Relaxed structures: P63mc BeO(10-10) on C2/c CaGa4O7(100)

4 cells of BeO(10-10) on 1 of CaGa4O7(100), with [1-210] along [001]; the film is strained by +4.5% and +4.4% in the plane and −1.8% along its normal. The learned potential PET-MAD placed the film on the substrate, for up to three pairs of terminations. DFT then relaxed up to 6 Å on each side of the interface, with the rest of the substrate held and the rest of the film rigid, and the same atoms of each slab alone.

The interface (56 Be, 6 Ca, 24 Ga and 98 O atoms), relaxed in r2SCAN+rVV10:
184
Lattice="5.6186 0 0 0 9.1174 0 0 0 48" pbc="T T F"
O 0.359 2.425 7.331
O 3.305 3.755 7.56
O 0.503 5.357 7.633
O 3.194 6.719 7.565
Ga 5.05 3.954 7.843
Ga 5.423 0.906 7.867
Ga 2.259 5.162 7.876
Ga 2.644 8.156 8.321
O 3.706 0.561 8.406
O 0.818 8.608 8.388
O 4.979 3.868 9.857
O 2.172 5.159 9.867
Ga 0.611 8.246 10.241
Ga 3.534 0.886 10.266
O 2.492 8.408 10.439
Ga 3.33 4.003 10.688
Ga 0.511 5.066 10.661
O 5.244 0.56 10.838
O 2.678 2.291 10.928
O 5.484 6.773 10.905
Ca 0.849 1.873 12.267
O 0.849 4.217 12.267
O 3.658 4.9 12.267
Ca 3.658 7.244 12.267
O 2.116 0.599 13.71
O 4.699 2.282 13.708
O 1.89 6.835 13.708
O 4.925 8.518 13.71
Ga 4.106 3.985 13.796
Ga 1.296 5.132 13.796
Ga 3.844 0.783 14.295
Ga 1.034 8.334 14.295
O 2.455 3.979 14.703
O 5.265 5.138 14.703
O 3.735 0.579 16.161
O 0.925 8.538 16.161
Ga 2.346 3.775 16.57
Ga 5.156 5.342 16.57
Ga 2.084 0.574 17.068
Ga 4.893 8.544 17.068
O 1.491 2.276 17.157
O 4.074 3.959 17.155
O 1.265 5.158 17.155
O 4.3 6.841 17.157
O 5.341 0.341 18.597
Ca 5.341 2.686 18.597
Ca 2.531 6.432 18.597
O 2.531 8.776 18.597
O 3.518 2.273 19.956
O 0.713 6.847 19.965
Ga 2.932 0.587 20.116
O 0.996 3.963 20.061
O 3.807 5.16 20.066
Ga 0.123 8.532 20.117
Ga 2.729 3.77 20.636
Ga 5.541 5.35 20.641
O 1.315 0.482 21.072
O 4.125 8.641 21.075
O 2.748 3.792 22.497
O 5.559 5.332 22.507
Ga 1.045 0.756 22.902
Ga 3.859 8.374 22.907
O 0.192 2.304 23.251
O 3.021 6.817 23.264
Ga 0.883 3.958 23.482
Ga 3.707 5.155 23.461
O 2.726 0.532 23.613
O 5.54 8.592 23.614
Ca 3.75 2.402 24.389
Ca 0.975 6.752 24.373
O 4.926 4.456 24.712
O 2.135 4.602 24.708
Be 2.164 4.909 26.289
Be 4.972 4.903 26.267
O 2.224 1.979 26.367
O 4.966 1.954 26.381
O 2.155 6.578 26.403
O 5.036 6.563 26.358
Be 2.202 0.45 26.582
Be 5.006 0.426 26.602
Be 0.785 2.601 26.979
O 0.765 4.279 27.017
O 3.574 4.285 27.031
Be 3.601 7.081 26.982
O 0.795 8.881 27.01
O 3.599 8.868 27.004
Be 3.582 2.599 27.116
Be 0.776 7.074 27.105
Be 0.788 0.328 28.644
Be 3.593 0.306 28.646
O 0.784 2.014 28.616
O 3.59 2.008 28.649
Be 0.773 4.836 28.571
Be 3.586 4.861 28.575
O 0.777 6.567 28.65
O 3.596 6.574 28.613
O 2.181 4.292 29.329
O 4.992 4.29 29.33
Be 2.194 7.102 29.345
Be 4.989 7.103 29.349
O 2.189 8.857 29.323
O 4.999 8.859 29.321
Be 2.177 2.588 29.359
Be 5.003 2.587 29.358
Be 2.185 0.3 30.88
Be 4.995 0.3 30.88
O 2.187 2.013 30.899
O 4.996 2.013 30.899
Be 2.185 4.859 30.88
Be 4.995 4.859 30.88
O 2.187 6.572 30.899
O 4.996 6.572 30.899
Be 0.781 2.58 31.64
Be 3.591 2.58 31.64
O 0.781 4.293 31.62
O 3.59 4.293 31.62
Be 0.781 7.138 31.64
Be 3.591 7.138 31.64
O 0.781 8.852 31.62
O 3.59 8.852 31.62
Be 0.78 0.3 33.165
Be 3.59 0.3 33.165
O 0.782 2.013 33.185
O 3.591 2.013 33.185
Be 0.78 4.859 33.165
Be 3.59 4.859 33.165
O 0.782 6.572 33.185
O 3.591 6.572 33.185
Be 2.186 2.58 33.926
Be 4.995 2.58 33.926
O 2.186 4.293 33.906
O 4.995 4.293 33.906
Be 2.186 7.138 33.926
Be 4.995 7.138 33.926
O 2.186 8.852 33.906
O 4.995 8.852 33.906
Be 2.185 0.3 35.451
Be 4.995 0.3 35.451
O 2.187 2.013 35.471
O 4.996 2.013 35.471
Be 2.185 4.859 35.451
Be 4.995 4.859 35.451
O 2.187 6.572 35.471
O 4.996 6.572 35.471
Be 0.781 2.58 36.211
Be 3.591 2.58 36.211
O 0.781 4.293 36.192
O 3.59 4.293 36.192
Be 0.781 7.138 36.211
Be 3.591 7.138 36.211
O 0.781 8.852 36.192
O 3.59 8.852 36.192
Be 0.781 0.279 37.745
Be 3.59 0.279 37.745
Be 0.781 4.837 37.745
Be 3.59 4.837 37.745
O 0.783 2.012 37.766
O 3.592 2.012 37.766
O 0.783 6.571 37.766
O 3.592 6.571 37.766
Be 2.187 2.59 38.45
Be 4.996 2.59 38.45
O 2.185 4.281 38.451
O 4.994 4.281 38.451
Be 2.187 7.148 38.45
Be 4.996 7.148 38.45
O 2.185 8.84 38.451
O 4.994 8.84 38.451
Be 2.184 0.262 40.1
Be 4.993 0.262 40.1
O 2.183 2.013 40.081
O 4.992 2.013 40.081
Be 2.184 4.821 40.1
Be 4.993 4.821 40.1
O 2.183 6.572 40.081
O 4.992 6.572 40.081
Be 0.778 2.726 40.489
Be 3.588 2.726 40.489
Be 0.778 7.284 40.489
Be 3.588 7.284 40.489
O 0.779 4.238 40.668
O 3.588 4.238 40.668
O 0.779 8.796 40.668
O 3.588 8.796 40.668

The strained slab of P63mc BeO(10-10) alone (56 Be and 56 O atoms), relaxed in r2SCAN+rVV10:
112
Lattice="5.6186 0 0 0 9.1174 0 0 0 28" pbc="T T F"
O 2.19 1.956 6.869
O 5 1.956 6.869
O 2.19 6.514 6.869
O 5 6.514 6.869
Be 2.19 0.445 7.041
Be 5 0.445 7.04
Be 2.19 5.004 7.041
Be 5 5.004 7.04
Be 0.786 2.538 7.43
Be 3.595 2.538 7.43
Be 0.786 7.097 7.43
Be 3.595 7.097 7.43
O 0.786 4.295 7.454
O 3.595 4.295 7.454
O 0.786 8.854 7.454
O 3.595 8.854 7.454
Be 0.786 0.31 9.088
Be 3.595 0.31 9.088
O 0.786 2.004 9.094
O 3.595 2.003 9.094
Be 0.786 4.869 9.088
Be 3.595 4.868 9.088
O 0.786 6.562 9.094
O 3.595 6.562 9.094
Be 2.191 2.554 9.796
Be 5 2.554 9.796
O 2.19 4.294 9.779
O 5 4.294 9.778
Be 2.191 7.112 9.796
Be 5 7.113 9.796
O 2.19 8.852 9.779
O 5 8.852 9.778
Be 2.19 0.3 11.335
Be 4.999 0.3 11.335
Be 2.19 4.858 11.335
Be 4.999 4.858 11.335
O 2.191 2.013 11.354
O 5 2.013 11.354
O 2.191 6.571 11.354
O 5 6.571 11.354
Be 0.786 2.579 12.095
Be 3.595 2.579 12.095
O 0.785 4.293 12.076
O 3.595 4.293 12.076
Be 0.786 7.138 12.095
Be 3.595 7.138 12.095
O 0.785 8.852 12.076
O 3.595 8.852 12.076
Be 0.785 0.3 13.62
Be 3.594 0.3 13.62
O 0.786 2.013 13.64
O 3.596 2.013 13.64
Be 0.785 4.858 13.62
Be 3.594 4.858 13.62
O 0.786 6.571 13.64
O 3.596 6.571 13.64
Be 2.19 2.579 14.381
Be 5 2.579 14.381
O 2.19 4.293 14.361
O 4.999 4.293 14.361
Be 2.19 7.138 14.381
Be 5 7.138 14.381
O 2.19 8.852 14.361
O 4.999 8.852 14.361
Be 2.19 0.3 15.906
Be 4.999 0.3 15.906
O 2.191 2.013 15.926
O 5 2.013 15.926
Be 2.19 4.858 15.906
Be 4.999 4.858 15.906
O 2.191 6.571 15.926
O 5 6.571 15.926
O 0.785 4.293 16.647
O 3.595 4.293 16.647
O 0.785 8.852 16.647
O 3.595 8.852 16.647
Be 0.786 2.579 16.666
Be 3.595 2.579 16.666
Be 0.786 7.138 16.666
Be 3.595 7.138 16.666
Be 0.785 0.278 18.201
Be 3.594 0.278 18.201
O 0.787 2.012 18.221
O 3.597 2.012 18.221
Be 0.785 4.837 18.201
Be 3.594 4.837 18.201
O 0.787 6.571 18.221
O 3.597 6.571 18.221
Be 2.191 2.589 18.906
Be 5.001 2.589 18.906
O 2.19 4.281 18.906
O 4.999 4.281 18.906
Be 2.191 7.148 18.906
Be 5.001 7.148 18.906
O 2.19 8.84 18.906
O 4.999 8.84 18.906
O 2.188 2.013 20.536
O 4.997 2.013 20.536
O 2.188 6.572 20.536
O 4.997 6.572 20.536
Be 2.188 0.262 20.555
Be 4.998 0.262 20.555
Be 2.188 4.821 20.555
Be 4.998 4.821 20.555
Be 0.783 2.725 20.944
Be 3.592 2.725 20.944
Be 0.783 7.284 20.944
Be 3.592 7.284 20.944
O 0.783 4.237 21.124
O 3.593 4.237 21.124
O 0.783 8.796 21.124
O 3.593 8.796 21.124

The interface (56 Be, 6 Ca, 24 Ga and 98 O atoms), relaxed in r2SCAN+rVV10:
184
Lattice="5.6186 0 0 0 9.1174 0 0 0 48" pbc="T T F"
O 4.899 3.827 7.361
O 2.088 5.289 7.359
Ga 3.261 4.104 8.027
Ga 0.452 5.013 8.029
Ga 3.526 0.882 8.058
Ga 0.716 8.23 8.055
O 5.291 0.603 8.176
O 2.583 2.342 8.233
O 5.388 6.773 8.23
O 2.481 8.51 8.177
Ca 0.81 2.077 9.694
Ca 3.62 7.039 9.698
O 0.503 4.293 9.791
O 3.313 4.824 9.79
O 2.044 0.62 11.074
O 4.609 2.228 11.066
O 1.799 6.889 11.066
O 4.853 8.497 11.076
Ga 4.151 3.985 11.168
Ga 1.341 5.133 11.168
Ga 3.769 0.753 11.702
Ga 0.96 8.365 11.702
O 2.455 3.979 12.117
O 5.265 5.138 12.117
O 3.735 0.579 13.575
O 0.925 8.538 13.575
Ga 2.346 3.775 13.983
Ga 5.156 5.342 13.983
Ga 2.084 0.574 14.482
Ga 4.893 8.544 14.482
O 1.491 2.276 14.571
O 4.074 3.959 14.569
O 1.265 5.158 14.569
O 4.3 6.841 14.571
O 5.341 0.341 16.011
Ca 5.341 2.686 16.011
Ca 2.531 6.432 16.011
O 2.531 8.776 16.011
Ga 2.979 0.574 17.54
O 3.572 2.276 17.451
O 0.989 3.959 17.453
O 3.798 5.158 17.453
O 0.763 6.841 17.451
Ga 0.17 8.544 17.54
Ga 2.717 3.775 18.038
Ga 5.526 5.342 18.038
O 1.329 0.579 18.447
O 4.138 8.538 18.447
O 2.605 3.956 19.898
O 5.416 5.145 19.891
Ga 1.191 0.833 20.298
Ga 4.006 8.291 20.304
Ga 0.961 3.998 20.799
Ga 3.772 5.114 20.788
O 3.124 6.797 20.826
O 0.317 2.315 20.865
O 2.857 0.47 20.975
O 0.058 8.647 20.96
O 4.215 4.148 22.298
O 1.385 5.002 22.291
Ca 4.235 1.68 22.383
Ca 1.468 7.468 22.357
O 5.074 6.902 23.303
O 2.255 2.356 23.352
Ga 5.23 5.098 23.605
Ga 2.39 4.151 23.687
O 5.385 0.459 24.146
O 2.623 8.752 24.075
Ga 1.476 1.112 24.383
Ga 4.288 8.018 24.486
O 3.755 4.791 24.721
O 0.95 4.615 24.774
O 1.173 2.077 26.226
Be 3.861 5.125 26.223
Be 1.068 5.211 26.237
O 3.975 7.025 26.203
O 3.918 2.23 26.393
O 1.112 6.84 26.393
Be 3.933 0.739 26.649
Be 1.104 0.64 26.786
Be 5.274 2.884 26.928
Be 2.55 2.856 26.959
O 2.491 4.557 27.003
O 5.268 4.569 27.005
Be 2.492 7.391 26.965
Be 5.378 7.361 27.034
O 2.532 0.017 27.084
O 5.317 0.02 27.104
Be 2.503 5.12 28.544
Be 5.306 5.113 28.55
O 2.501 2.288 28.6
O 5.346 2.292 28.586
O 2.541 6.841 28.582
O 5.309 6.836 28.605
Be 2.53 0.595 28.676
Be 5.313 0.599 28.681
O 1.113 0.013 29.326
O 3.92 0.022 29.341
Be 1.11 2.871 29.329
Be 3.919 2.87 29.324
O 1.101 4.574 29.311
O 3.909 4.563 29.317
Be 1.118 7.364 29.318
Be 3.918 7.372 29.327
Be 1.108 0.578 30.864
Be 3.917 0.578 30.864
O 1.109 2.291 30.884
O 3.919 2.291 30.884
Be 1.108 5.137 30.864
Be 3.917 5.137 30.864
O 1.109 6.85 30.884
O 3.919 6.85 30.884
O 2.513 0.013 31.605
O 5.322 0.013 31.605
Be 2.513 2.858 31.625
Be 5.323 2.858 31.625
O 2.513 4.572 31.605
O 5.322 4.572 31.605
Be 2.513 7.417 31.625
Be 5.323 7.417 31.625
Be 2.513 0.578 33.15
Be 5.322 0.578 33.15
O 2.514 2.291 33.17
O 5.323 2.291 33.17
Be 2.513 5.137 33.15
Be 5.322 5.137 33.15
O 2.514 6.85 33.17
O 5.323 6.85 33.17
O 1.108 0.013 33.891
O 3.917 0.013 33.891
Be 1.109 2.858 33.91
Be 3.918 2.858 33.91
O 1.108 4.572 33.891
O 3.917 4.572 33.891
Be 1.109 7.417 33.91
Be 3.918 7.417 33.91
Be 1.108 0.578 35.436
Be 3.917 0.578 35.436
Be 1.108 5.137 35.436
Be 3.917 5.137 35.436
O 1.109 2.291 35.455
O 3.919 2.291 35.455
O 1.109 6.85 35.455
O 3.919 6.85 35.455
O 2.513 0.013 36.177
O 5.322 0.013 36.177
Be 2.513 2.858 36.196
Be 5.323 2.858 36.196
O 2.513 4.572 36.177
O 5.322 4.572 36.177
Be 2.513 7.417 36.196
Be 5.323 7.417 36.196
Be 2.513 0.557 37.73
Be 5.322 0.557 37.73
Be 2.513 5.116 37.73
Be 5.322 5.116 37.73
O 2.515 2.291 37.75
O 5.324 2.291 37.75
O 2.515 6.849 37.75
O 5.324 6.849 37.75
O 1.108 0.001 38.436
O 3.917 0.001 38.436
Be 1.109 2.868 38.435
Be 3.919 2.868 38.435
O 1.108 4.56 38.436
O 3.917 4.56 38.436
Be 1.109 7.427 38.435
Be 3.919 7.427 38.435
Be 1.107 0.54 40.084
Be 3.916 0.54 40.084
O 1.106 2.292 40.066
O 3.915 2.292 40.066
Be 1.107 5.099 40.084
Be 3.916 5.099 40.084
O 1.106 6.85 40.066
O 3.915 6.85 40.066
Be 2.51 3.004 40.474
Be 5.32 3.004 40.474
Be 2.51 7.563 40.474
Be 5.32 7.563 40.474
O 2.511 4.516 40.653
O 5.32 4.516 40.653
O 2.511 9.075 40.653
O 5.32 9.075 40.653

The interface (56 Be, 6 Ca, 24 Ga and 98 O atoms), relaxed in r2SCAN+rVV10:
184
Lattice="5.6186 0 0 0 9.1174 0 0 0 48" pbc="T T F"
O 3.835 8.903 7.14
Ca 4.753 6.83 7.698
O 3.678 4.707 7.872
O 0.182 2.348 8.023
Ga 4.892 0.861 8.228
O 0.648 5.308 8.191
Ga 2.456 8.761 8.437
Ga 5.137 3.899 8.611
Ga 2.317 5.393 8.832
O 0.604 8.671 8.899
O 2.942 7.108 8.985
O 3.365 1.004 9.351
O 4.898 3.959 10.526
O 2.071 4.842 10.584
Ga 0.663 8.317 10.878
Ga 3.474 0.793 11.173
O 5.458 6.786 11.427
Ga 3.323 3.913 11.54
Ga 0.449 5.078 11.47
O 5.229 0.526 11.588
O 2.338 8.521 11.591
O 2.788 2.259 11.96
Ca 0.849 1.873 13.04
O 0.849 4.217 13.04
O 3.658 4.9 13.04
Ca 3.658 7.244 13.04
O 2.116 0.599 14.482
O 4.699 2.282 14.48
O 1.89 6.835 14.48
O 4.925 8.518 14.482
Ga 4.106 3.985 14.569
Ga 1.296 5.132 14.569
Ga 3.844 0.783 15.067
Ga 1.034 8.334 15.067
O 2.455 3.979 15.476
O 5.265 5.138 15.476
O 3.735 0.579 16.934
O 0.925 8.538 16.934
Ga 2.346 3.775 17.342
Ga 5.156 5.342 17.342
Ga 2.084 0.574 17.841
Ga 4.893 8.544 17.841
O 1.491 2.276 17.93
O 4.074 3.959 17.927
O 1.265 5.158 17.927
O 4.3 6.841 17.93
O 5.341 0.341 19.37
Ca 5.341 2.686 19.37
Ca 2.531 6.432 19.37
O 2.531 8.776 19.37
O 3.389 2.254 20.406
O 0.961 4.043 20.744
O 3.844 5.177 20.755
Ga 2.927 0.591 20.892
O 0.711 6.898 20.869
Ga 0.144 8.611 20.938
Ga 2.722 3.756 21.112
Ga 5.53 5.377 21.426
O 1.4 0.411 21.969
O 4.212 8.923 21.957
O 2.823 3.7 22.924
O 5.537 5.176 23.383
O 3.132 6.782 23.481
O 0.185 2.396 23.69
Ga 3.789 8.455 23.736
Ga 0.948 0.804 23.798
Ga 3.684 5.097 23.811
Ga 1.228 3.766 23.932
O 5.349 8.771 24.614
O 2.389 0.065 24.708
Ca 1.181 6.935 24.768
O 2.288 4.737 25.057
Be 2.432 0.446 26.438
Be 5.213 0.397 26.553
O 2.387 2.017 26.579
O 5.215 1.963 26.591
Be 2.386 4.968 26.633
O 5.245 6.511 26.561
O 2.376 6.611 26.683
Be 5.21 5.001 26.922
O 3.817 8.864 27.148
Be 0.989 2.524 27.211
Be 3.806 2.534 27.173
O 3.815 4.331 27.247
Be 3.798 7.171 27.224
O 0.997 8.857 27.171
O 0.974 4.317 27.277
Be 1.017 7.176 27.372
Be 1.003 0.334 28.769
Be 3.804 0.33 28.76
O 0.997 2.02 28.834
O 3.803 2.022 28.821
Be 3.787 4.877 28.841
O 3.82 6.596 28.83
Be 1.008 4.86 28.856
O 0.985 6.59 28.876
Be 2.404 2.559 29.538
Be 5.205 2.561 29.539
O 2.402 4.311 29.542
O 5.205 4.312 29.541
O 2.405 8.867 29.511
O 5.21 8.872 29.512
Be 2.414 7.159 29.562
Be 5.2 7.162 29.571
Be 2.4 0.316 31.082
Be 5.21 0.316 31.082
O 2.402 2.029 31.101
O 5.211 2.029 31.101
Be 2.4 4.875 31.082
Be 5.21 4.875 31.082
O 2.402 6.588 31.101
O 5.211 6.588 31.101
Be 0.996 2.596 31.842
Be 3.806 2.596 31.842
O 0.996 4.309 31.823
O 3.805 4.309 31.823
Be 0.996 7.155 31.842
Be 3.806 7.155 31.842
O 0.996 8.868 31.823
O 3.805 8.868 31.823
Be 0.996 0.316 33.367
Be 3.805 0.316 33.367
O 0.997 2.029 33.387
O 3.806 2.029 33.387
Be 0.996 4.875 33.367
Be 3.805 4.875 33.367
O 0.997 6.588 33.387
O 3.806 6.588 33.387
Be 2.401 2.596 34.128
Be 5.21 2.596 34.128
O 2.401 4.309 34.108
O 5.21 4.309 34.108
Be 2.401 7.155 34.128
Be 5.21 7.155 34.128
O 2.401 8.868 34.108
O 5.21 8.868 34.108
Be 2.4 0.316 35.653
Be 5.21 0.316 35.653
O 2.402 2.029 35.673
O 5.211 2.029 35.673
Be 2.4 4.875 35.653
Be 5.21 4.875 35.653
O 2.402 6.588 35.673
O 5.211 6.588 35.673
Be 0.996 2.596 36.413
Be 3.806 2.596 36.413
O 0.996 4.309 36.394
O 3.805 4.309 36.394
Be 0.996 7.155 36.413
Be 3.806 7.155 36.413
O 0.996 8.868 36.394
O 3.805 8.868 36.394
Be 0.996 0.295 37.948
Be 3.805 0.295 37.948
Be 0.996 4.853 37.948
Be 3.805 4.853 37.948
O 0.998 2.028 37.968
O 3.807 2.028 37.968
O 0.998 6.587 37.968
O 3.807 6.587 37.968
Be 2.402 2.606 38.653
Be 5.211 2.606 38.653
O 2.4 4.297 38.653
O 5.209 4.297 38.653
Be 2.402 7.164 38.653
Be 5.211 7.164 38.653
O 2.4 8.856 38.653
O 5.209 8.856 38.653
Be 2.399 0.278 40.302
Be 5.208 0.278 40.302
O 2.398 2.029 40.283
O 5.207 2.029 40.283
Be 2.399 4.837 40.302
Be 5.208 4.837 40.302
O 2.398 6.588 40.283
O 5.207 6.588 40.283
Be 0.993 2.742 40.691
Be 3.803 2.742 40.691
Be 0.993 7.3 40.691
Be 3.803 7.3 40.691
O 0.994 4.254 40.871
O 3.803 4.254 40.871
O 0.994 8.812 40.871
O 3.803 8.812 40.871
